Relaxed structures: P3121 Se(10-10) on Pca21 HfO2(110)

5 cells of Se(10-10) on 3 of HfO2(110), with [0001] along [001]; the film is strained by +0.8% and +0.1% in the plane and +0.0% along its normal. The learned potential PET-MAD placed the film on the substrate, for up to three pairs of terminations. DFT then relaxed up to 6 Å on each side of the interface, with the rest of the substrate held and the rest of the film rigid, and the same atoms of each slab alone.

The interface (Hf60O120Se90), relaxed in r2SCAN+rVV10:
270
Lattice="5.0371 0 0 0 21.7209 0 0 0 53.76" pbc="T T F"
O 3.401 0.472 7.218
O 1.214 3.314 7.186
O 3.401 7.713 7.218
O 1.214 10.554 7.186
O 3.401 14.953 7.218
O 1.214 17.795 7.186
O 3.82 3.242 7.362
O 3.82 10.482 7.362
O 3.82 17.723 7.362
Hf 0.032 4.904 7.63
Hf 0.032 12.144 7.63
Hf 0.032 19.384 7.63
Hf 4.978 1.577 7.663
O 0.848 6.813 7.71
Hf 4.978 8.818 7.663
O 0.848 14.053 7.71
Hf 4.978 16.058 7.663
O 0.848 21.294 7.71
O 3.265 5.319 8.521
O 3.265 12.559 8.521
O 3.265 19.799 8.521
Hf 2.527 3.36 8.94
Hf 2.527 10.6 8.94
Hf 2.527 17.84 8.94
Hf 2.541 7.155 8.962
Hf 2.541 14.396 8.962
Hf 2.541 21.636 8.962
O 1.272 1.675 9.288
O 1.272 8.915 9.288
O 1.272 16.155 9.288
O 3.815 1.631 9.397
O 0.751 4.509 9.39
O 3.815 8.872 9.397
O 0.751 11.749 9.39
O 3.815 16.112 9.397
O 0.751 18.989 9.39
O 3.223 3.944 10.811
O 1.259 6.786 10.763
O 3.223 11.184 10.811
O 1.259 14.026 10.763
O 3.223 18.425 10.811
O 1.259 21.267 10.763
O 3.778 6.698 10.904
O 3.778 13.939 10.904
O 3.778 21.179 10.904
Hf 0.021 1.244 11.076
Hf 0.021 8.484 11.076
Hf 0.021 15.724 11.076
Hf 5.015 5.037 11.223
Hf 5.015 12.277 11.223
Hf 5.015 19.517 11.223
O 0.703 3.073 11.672
O 0.703 10.313 11.672
O 0.703 17.554 11.672
O 3.213 1.577 12.116
O 3.213 8.817 12.116
O 3.213 16.058 12.116
Hf 2.522 6.875 12.623
Hf 2.522 14.115 12.623
Hf 2.522 21.355 12.623
Hf 2.522 3.377 12.75
Hf 2.522 10.617 12.75
Hf 2.522 17.858 12.75
O 1.261 5.201 12.896
O 1.261 12.441 12.896
O 1.261 19.681 12.896
O 0.694 0.687 12.971
O 3.779 5.086 13.006
O 0.694 7.928 12.971
O 3.779 12.326 13.006
O 0.694 15.168 12.971
O 3.779 19.567 13.006
O 3.213 0.195 14.447
O 1.261 3.036 14.411
O 3.213 7.435 14.447
O 1.261 10.276 14.411
O 3.213 14.675 14.447
O 1.261 17.517 14.411
O 3.779 2.921 14.522
O 3.779 10.162 14.522
O 3.779 17.402 14.522
Hf 0.003 4.745 14.667
Hf 0.003 11.985 14.667
Hf 0.003 19.226 14.667
Hf 0.003 1.247 14.795
Hf 0.003 8.488 14.795
Hf 0.003 15.728 14.795
O 0.694 6.545 15.301
O 0.694 13.785 15.301
O 0.694 21.026 15.301
O 3.213 5.05 15.733
O 3.213 12.291 15.733
O 3.213 19.531 15.733
Hf 2.522 3.107 16.24
Hf 2.522 10.348 16.24
Hf 2.522 17.588 16.24
Hf 2.522 6.85 16.367
Hf 2.522 14.091 16.367
Hf 2.522 21.331 16.367
O 1.261 1.434 16.513
O 1.261 8.674 16.513
O 1.261 15.914 16.513
O 3.779 1.319 16.623
O 0.694 4.16 16.588
O 3.779 8.559 16.623
O 0.694 11.401 16.588
O 3.779 15.8 16.623
O 0.694 18.641 16.588
O 1.261 6.509 18.029
O 1.261 13.749 18.029
O 1.261 20.99 18.029
O 3.213 3.668 18.064
O 3.779 6.394 18.139
O 3.213 10.908 18.064
O 3.779 13.635 18.139
O 3.213 18.148 18.064
O 3.779 20.875 18.139
Hf 0.003 0.978 18.285
Hf 0.003 8.218 18.285
Hf 0.003 15.459 18.285
Hf 0.003 4.721 18.412
Hf 0.003 11.961 18.412
Hf 0.003 19.201 18.412
O 0.697 2.779 18.91
O 0.696 10.019 18.907
O 0.687 17.258 18.894
O 3.201 15.754 19.349
O 3.222 1.282 19.368
O 3.222 8.522 19.368
Hf 2.511 6.564 19.838
Hf 2.501 13.808 19.826
Hf 2.509 21.044 19.834
Hf 2.528 17.587 19.944
Hf 2.536 3.099 19.975
Hf 2.529 10.338 19.968
O 1.26 4.906 20.133
O 1.252 12.143 20.132
O 1.255 19.385 20.123
O 0.706 0.402 20.222
O 0.707 7.65 20.222
O 0.683 14.873 20.213
O 3.781 4.8 20.27
O 3.771 12.038 20.262
O 3.774 19.283 20.253
O 1.289 9.99 21.648
O 1.258 17.216 21.597
O 1.298 2.747 21.652
O 3.263 7.066 21.676
O 3.233 14.284 21.672
O 3.763 17.136 21.679
O 3.264 21.527 21.669
O 3.794 2.67 21.752
O 3.783 9.918 21.75
Hf 0.027 4.448 22.023
Hf 0.01 11.7 22.002
Hf 5.026 18.933 22.022
Hf 5.036 0.976 22.077
Hf 5.034 8.229 22.076
Hf 4.996 15.46 22.061
O 0.755 6.277 22.532
O 0.727 13.511 22.529
O 0.738 20.727 22.553
O 3.288 19.216 23.21
O 3.375 4.777 23.267
O 3.364 12.028 23.288
Hf 2.435 17.257 23.309
Hf 2.497 2.772 23.425
Hf 2.49 10.037 23.413
Hf 2.516 6.656 23.486
Hf 2.484 13.918 23.486
Hf 2.533 21.149 23.49
O 1.296 1.108 23.631
O 1.287 8.377 23.648
O 1.252 15.603 23.618
O 3.731 1.06 23.812
O 0.894 3.92 23.812
O 3.712 8.311 23.824
O 0.881 11.167 23.784
O 3.67 15.567 23.781
O 0.768 18.278 23.791
Se 4.795 3.645 25.928
Se 0.061 7.544 25.933
Se 4.969 11.415 25.908
Se 1.363 19.667 25.937
Se 4.593 21.229 25.972
Se 0.159 15.614 26.108
Se 1.548 2.175 26.534
Se 1.847 6.073 26.508
Se 1.863 14.06 26.728
Se 1.758 10.086 26.753
Se 2.972 20.573 27.547
Se 3.521 7.38 27.681
Se 3.517 15.596 27.701
Se 3.25 3.29 27.765
Se 3.432 11.482 27.781
Se 0.077 18.125 29.747
Se 0.077 0.734 29.756
Se 0.115 5.05 29.785
Se 0.098 9.456 29.763
Se 0.113 13.692 29.78
Se 1.784 8.003 30.64
Se 1.766 16.709 30.619
Se 1.769 3.628 30.746
Se 1.789 12.297 30.735
Se 1.755 21.036 30.687
Se 3.457 0.793 31.468
Se 3.457 5.137 31.468
Se 3.457 9.481 31.468
Se 3.457 13.825 31.468
Se 3.457 18.169 31.468
Se 0.094 2.96 33.493
Se 0.094 7.304 33.493
Se 0.094 11.649 33.493
Se 0.094 15.993 33.493
Se 0.094 20.337 33.493
Se 1.791 1.506 34.339
Se 1.791 5.851 34.339
Se 1.791 10.195 34.339
Se 1.791 14.539 34.339
Se 1.791 18.883 34.339
Se 3.457 2.965 35.201
Se 3.457 7.309 35.201
Se 3.457 11.653 35.201
Se 3.457 15.997 35.201
Se 3.457 20.342 35.201
Se 0.094 0.788 37.226
Se 0.094 5.132 37.226
Se 0.094 9.477 37.226
Se 0.094 13.821 37.226
Se 0.094 18.165 37.226
Se 1.791 3.678 38.072
Se 1.791 8.023 38.072
Se 1.791 12.367 38.072
Se 1.791 16.711 38.072
Se 1.791 21.055 38.072
Se 3.457 0.793 38.934
Se 3.457 5.137 38.934
Se 3.457 9.481 38.934
Se 3.457 13.825 38.934
Se 3.457 18.169 38.934
Se 0.094 2.96 40.959
Se 0.094 7.304 40.959
Se 0.094 11.649 40.959
Se 0.094 15.993 40.959
Se 0.094 20.337 40.959
Se 1.791 1.506 41.805
Se 1.791 5.851 41.805
Se 1.791 10.195 41.805
Se 1.791 14.539 41.805
Se 1.791 18.883 41.805
Se 3.473 2.945 42.658
Se 3.473 7.289 42.658
Se 3.473 11.633 42.658
Se 3.473 15.978 42.658
Se 3.473 20.322 42.658
Se 0.173 0.778 44.806
Se 0.173 5.122 44.806
Se 0.173 9.466 44.806
Se 0.173 13.81 44.806
Se 0.173 18.154 44.806
Se 1.834 3.679 45.717
Se 1.834 8.023 45.717
Se 1.834 12.367 45.717
Se 1.834 16.711 45.717
Se 1.834 21.056 45.717
Se 3.539 0.747 46.498
Se 3.539 5.091 46.498
Se 3.539 9.435 46.498
Se 3.539 13.779 46.498
Se 3.539 18.123 46.498

The strained slab of P3121 Se(10-10) alone (Se90), relaxed in r2SCAN+rVV10:
90
Lattice="5.0371 0 0 0 21.7209 0 0 0 33.6" pbc="T T F"
Se 0.038 2.906 6.554
Se 0.036 7.25 6.555
Se 0.038 11.595 6.556
Se 0.039 15.938 6.553
Se 0.037 20.284 6.557
Se 1.737 1.482 7.379
Se 1.735 5.825 7.376
Se 1.736 10.169 7.379
Se 1.738 14.513 7.378
Se 1.736 18.858 7.378
Se 3.426 2.936 8.252
Se 3.423 7.278 8.252
Se 3.425 11.622 8.254
Se 3.426 15.967 8.251
Se 3.424 20.312 8.254
Se 0.102 0.771 10.351
Se 0.102 5.115 10.352
Se 0.102 9.458 10.352
Se 0.102 13.803 10.352
Se 0.103 18.148 10.351
Se 1.785 3.651 11.202
Se 1.785 7.995 11.203
Se 1.785 12.339 11.203
Se 1.784 16.684 11.202
Se 1.785 21.028 11.202
Se 3.466 0.779 12.056
Se 3.466 5.123 12.056
Se 3.466 9.468 12.056
Se 3.466 13.812 12.056
Se 3.466 18.156 12.056
Se 0.103 2.947 14.081
Se 0.103 7.291 14.081
Se 0.103 11.635 14.081
Se 0.103 15.979 14.081
Se 0.103 20.324 14.081
Se 1.801 1.493 14.927
Se 1.801 5.837 14.927
Se 1.801 10.181 14.927
Se 1.801 14.525 14.927
Se 1.801 18.87 14.927
Se 3.466 2.951 15.789
Se 3.466 7.295 15.789
Se 3.466 11.64 15.789
Se 3.466 15.984 15.789
Se 3.466 20.328 15.789
Se 0.103 0.775 17.814
Se 0.103 5.119 17.814
Se 0.103 9.463 17.814
Se 0.103 13.807 17.814
Se 0.103 18.151 17.814
Se 1.801 3.665 18.66
Se 1.801 8.009 18.66
Se 1.801 12.353 18.66
Se 1.801 16.698 18.66
Se 1.801 21.042 18.66
Se 3.466 0.779 19.522
Se 3.466 5.123 19.522
Se 3.466 9.468 19.522
Se 3.466 13.812 19.522
Se 3.466 18.156 19.522
Se 0.103 2.947 21.547
Se 0.103 7.291 21.547
Se 0.103 11.635 21.547
Se 0.103 15.979 21.547
Se 0.103 20.324 21.547
Se 1.801 1.493 22.393
Se 1.801 5.837 22.393
Se 1.801 10.181 22.393
Se 1.801 14.525 22.393
Se 1.801 18.87 22.393
Se 3.482 2.932 23.245
Se 3.482 7.276 23.245
Se 3.482 11.62 23.245
Se 3.482 15.964 23.245
Se 3.482 20.308 23.245
Se 0.182 0.764 25.394
Se 0.182 5.108 25.394
Se 0.182 9.453 25.394
Se 0.182 13.797 25.394
Se 0.182 18.141 25.394
Se 1.843 3.665 26.305
Se 1.843 8.009 26.305
Se 1.843 12.354 26.305
Se 1.843 16.698 26.305
Se 1.843 21.042 26.305
Se 3.548 0.733 27.086
Se 3.548 5.077 27.086
Se 3.548 9.421 27.086
Se 3.548 13.766 27.086
Se 3.548 18.11 27.086

The interface (Hf60O120Se90), relaxed in r2SCAN+rVV10:
270
Lattice="5.0371 0 0 0 21.7209 0 0 0 53.76" pbc="T T F"
O 2.795 5.448 6.838
O 2.795 12.689 6.838
O 2.795 19.929 6.838
Hf 2.341 3.586 7.604
Hf 2.341 10.826 7.604
Hf 2.341 18.066 7.604
O 1.345 1.646 7.725
O 3.802 1.599 7.722
O 3.802 8.839 7.722
O 1.345 8.886 7.725
O 1.345 16.126 7.725
O 3.802 16.08 7.722
Hf 2.594 7.216 7.772
Hf 2.594 14.456 7.772
Hf 2.594 21.696 7.772
O 0.573 4.338 7.883
O 0.573 11.579 7.883
O 0.573 18.819 7.883
O 1.236 6.777 9.225
O 1.236 14.017 9.225
O 1.236 21.257 9.225
Hf 0.006 1.331 9.347
O 3.14 4.017 9.309
Hf 0.006 8.572 9.347
O 3.14 11.258 9.309
Hf 0.006 15.812 9.347
O 3.14 18.498 9.309
O 3.785 6.713 9.379
O 3.785 13.953 9.379
O 3.785 21.193 9.379
Hf 0.004 5.002 9.665
Hf 0.004 12.242 9.665
Hf 0.004 19.483 9.665
O 0.665 3.06 10.186
O 0.665 10.3 10.186
O 0.665 17.541 10.186
O 3.188 1.602 10.541
O 3.188 8.843 10.541
O 3.188 16.083 10.541
Hf 2.492 6.926 11.123
Hf 2.492 14.167 11.123
Hf 2.492 21.407 11.123
Hf 2.506 3.368 11.254
Hf 2.506 10.608 11.254
Hf 2.506 17.848 11.254
O 0.689 0.696 11.431
O 1.266 5.207 11.377
O 0.689 7.936 11.431
O 1.266 12.447 11.377
O 0.689 15.177 11.431
O 1.266 19.687 11.377
O 3.778 5.075 11.479
O 3.778 12.315 11.479
O 3.778 19.555 11.479
O 3.213 0.195 12.927
O 1.261 3.036 12.892
O 3.213 7.435 12.927
O 1.261 10.276 12.892
O 3.213 14.675 12.927
O 1.261 17.517 12.892
O 3.779 2.921 13.002
O 3.779 10.162 13.002
O 3.779 17.402 13.002
Hf 0.003 4.745 13.148
Hf 0.003 11.985 13.148
Hf 0.003 19.226 13.148
Hf 0.003 1.247 13.276
Hf 0.003 8.488 13.276
Hf 0.003 15.728 13.276
O 0.694 6.545 13.782
O 0.694 13.785 13.782
O 0.694 21.026 13.782
O 3.213 5.05 14.214
O 3.213 12.291 14.214
O 3.213 19.531 14.214
Hf 2.522 3.107 14.72
Hf 2.522 10.348 14.72
Hf 2.522 17.588 14.72
Hf 2.522 6.85 14.848
Hf 2.522 14.091 14.848
Hf 2.522 21.331 14.848
O 1.261 1.434 14.994
O 1.261 8.674 14.994
O 1.261 15.914 14.994
O 3.779 1.319 15.104
O 0.694 4.16 15.069
O 3.779 8.559 15.104
O 0.694 11.401 15.069
O 3.779 15.8 15.104
O 0.694 18.641 15.069
O 3.213 3.668 16.544
O 1.261 6.509 16.509
O 3.213 10.908 16.544
O 1.261 13.749 16.509
O 3.213 18.148 16.544
O 1.261 20.99 16.509
O 3.779 6.394 16.619
O 3.779 13.635 16.619
O 3.779 20.875 16.619
Hf 0.003 0.978 16.765
Hf 0.003 8.218 16.765
Hf 0.003 15.459 16.765
Hf 0.003 4.721 16.893
Hf 0.003 11.961 16.893
Hf 0.003 19.201 16.893
O 0.694 2.778 17.399
O 0.694 10.018 17.399
O 0.694 17.259 17.399
O 3.213 1.283 17.831
O 3.213 8.524 17.831
O 3.213 15.764 17.831
Hf 2.522 6.581 18.337
Hf 2.522 13.821 18.337
Hf 2.522 21.061 18.337
Hf 2.522 3.083 18.465
Hf 2.522 10.323 18.465
Hf 2.522 17.564 18.465
O 1.261 4.907 18.611
O 1.261 12.147 18.611
O 1.261 19.388 18.611
O 0.694 0.393 18.686
O 3.779 4.792 18.721
O 0.694 7.634 18.686
O 3.779 12.032 18.721
O 0.694 14.874 18.686
O 3.779 19.273 18.721
O 1.252 2.74 20.117
O 1.257 9.984 20.131
O 1.263 17.213 20.13
O 3.779 2.622 20.217
O 3.195 7.149 20.176
O 3.78 9.862 20.245
O 3.2 14.385 20.187
O 3.786 17.097 20.237
O 3.189 21.627 20.167
Hf 5.031 4.453 20.369
Hf 5.029 11.697 20.373
Hf 5.033 18.925 20.358
Hf 5.021 0.937 20.474
Hf 5.022 8.17 20.496
Hf 5.025 15.4 20.5
O 0.652 6.232 21.047
O 0.659 13.477 21.072
O 0.638 20.719 21.052
O 3.168 4.756 21.384
O 3.178 12.002 21.411
O 3.164 19.237 21.371
Hf 2.529 2.842 21.95
Hf 2.523 10.068 21.983
Hf 2.526 17.314 21.974
O 1.281 1.114 22.209
Hf 2.521 6.506 22.187
O 1.262 8.349 22.24
Hf 2.536 13.744 22.226
Hf 2.529 20.978 22.16
O 3.764 1.062 22.337
O 0.646 3.804 22.314
O 0.652 11.077 22.304
O 1.273 15.595 22.258
O 0.636 18.311 22.289
O 3.757 8.288 22.396
O 3.769 15.547 22.402
O 3.18 3.452 23.71
O 3.135 10.75 23.74
O 3.119 18.04 23.72
Hf 0.067 0.583 23.77
O 3.837 6.131 23.786
O 1.259 6.152 23.797
O 3.865 13.427 23.824
O 1.253 20.654 23.806
O 3.834 20.687 23.775
Hf 0.061 7.799 23.865
O 1.283 13.442 23.882
Hf 0.074 15.081 23.873
Hf 4.914 11.521 24.045
Hf 4.908 18.815 24.022
Hf 4.922 4.372 24.058
O 0.368 9.617 24.653
O 0.326 16.924 24.667
O 0.292 2.284 24.768
Se 1.92 3.251 25.965
Se 2.659 8.839 26.15
Se 2.327 16.672 26.203
Se 2.391 20.752 26.237
Se 2.522 12.878 26.368
Se 0.938 7.236 26.719
Se 3.822 4.751 26.78
Se 0.731 11.438 26.987
Se 0.617 19.37 27.06
Se 0.647 15.205 27.16
Se 0.425 3.404 27.806
Se 4.273 8.467 27.855
Se 3.967 16.681 27.942
Se 4.028 20.973 27.904
Se 4.066 12.7 28.173
Se 2.361 1.703 30.083
Se 2.353 5.986 30.1
Se 2.343 10.37 30.1
Se 2.333 14.733 30.104
Se 2.341 19.058 30.097
Se 0.663 0.292 30.95
Se 0.66 4.619 31.045
Se 0.656 8.943 30.996
Se 0.658 13.291 31.022
Se 0.648 17.644 30.984
Se 4.015 1.761 31.8
Se 4.015 6.105 31.8
Se 4.015 10.449 31.8
Se 4.015 14.793 31.8
Se 4.015 19.138 31.8
Se 2.341 3.928 33.825
Se 2.341 8.273 33.825
Se 2.341 12.617 33.825
Se 2.341 16.961 33.825
Se 2.341 21.305 33.825
Se 0.643 2.475 34.671
Se 0.643 6.819 34.671
Se 0.643 11.163 34.671
Se 0.643 15.507 34.671
Se 0.643 19.851 34.671
Se 4.015 3.933 35.533
Se 4.015 8.277 35.533
Se 4.015 12.621 35.533
Se 4.015 16.965 35.533
Se 4.015 21.31 35.533
Se 2.341 1.756 37.558
Se 2.341 6.1 37.558
Se 2.341 10.445 37.558
Se 2.341 14.789 37.558
Se 2.341 19.133 37.558
Se 0.643 0.302 38.404
Se 0.643 4.647 38.404
Se 0.643 8.991 38.404
Se 0.643 13.335 38.404
Se 0.643 17.679 38.404
Se 4.015 1.761 39.266
Se 4.015 6.105 39.266
Se 4.015 10.449 39.266
Se 4.015 14.793 39.266
Se 4.015 19.138 39.266
Se 2.341 3.928 41.291
Se 2.341 8.273 41.291
Se 2.341 12.617 41.291
Se 2.341 16.961 41.291
Se 2.341 21.305 41.291
Se 0.643 2.475 42.137
Se 0.643 6.819 42.137
Se 0.643 11.163 42.137
Se 0.643 15.507 42.137
Se 0.643 19.851 42.137
Se 3.999 3.913 42.99
Se 3.999 8.257 42.99
Se 3.999 12.602 42.99
Se 3.999 16.946 42.99
Se 3.999 21.29 42.99
Se 2.262 1.746 45.138
Se 2.262 6.09 45.138
Se 2.262 10.434 45.138
Se 2.262 14.778 45.138
Se 2.262 19.122 45.138
Se 0.601 0.303 46.049
Se 0.601 4.647 46.049
Se 0.601 8.991 46.049
Se 0.601 13.335 46.049
Se 0.601 17.679 46.049
Se 3.933 1.715 46.83
Se 3.933 6.059 46.83
Se 3.933 10.403 46.83
Se 3.933 14.747 46.83
Se 3.933 19.091 46.83
